Relaxed surfaces of BiIO4 (Pca21)

Miller indices refer to the conventional cell with roughly a = 5.7 Å, b = 11.0 Å, c = 5.7 Å. A slab's termination, or an adsorbate's site, needn't be the most stable one. Unless it was free, the lattice is the bulk crystal's, which may come from another functional.

A (010) slab (4 Bi, 4 I and 16 O atoms), relaxed in r2SCAN+rVV10:
24
Lattice="5.6327 0 0 0 5.7143 0 0 0 24.0073" pbc="T T F"
O 1.208 0.753 7.433
O 1.608 3.61 7.433
I 0.09 2.786 7.993
I 2.726 5.643 7.993
O 3.665 1.364 8.656
O 4.784 4.221 8.656
O 0.567 2.263 9.688
O 2.249 5.12 9.688
Bi 2.744 2.843 10.799
Bi 0.072 5.7 10.799
O 1.453 1.334 12.015
O 4.269 1.334 11.992
O 1.363 4.191 12.015
O 4.18 4.191 11.992
Bi 5.56 2.843 13.208
Bi 2.889 5.7 13.208
O 3.384 2.263 14.319
O 5.065 5.12 14.319
O 0.849 1.364 15.352
O 1.967 4.221 15.352
I 2.906 2.786 16.014
I 5.543 5.643 16.014
O 4.024 0.753 16.574
O 4.425 3.61 16.574
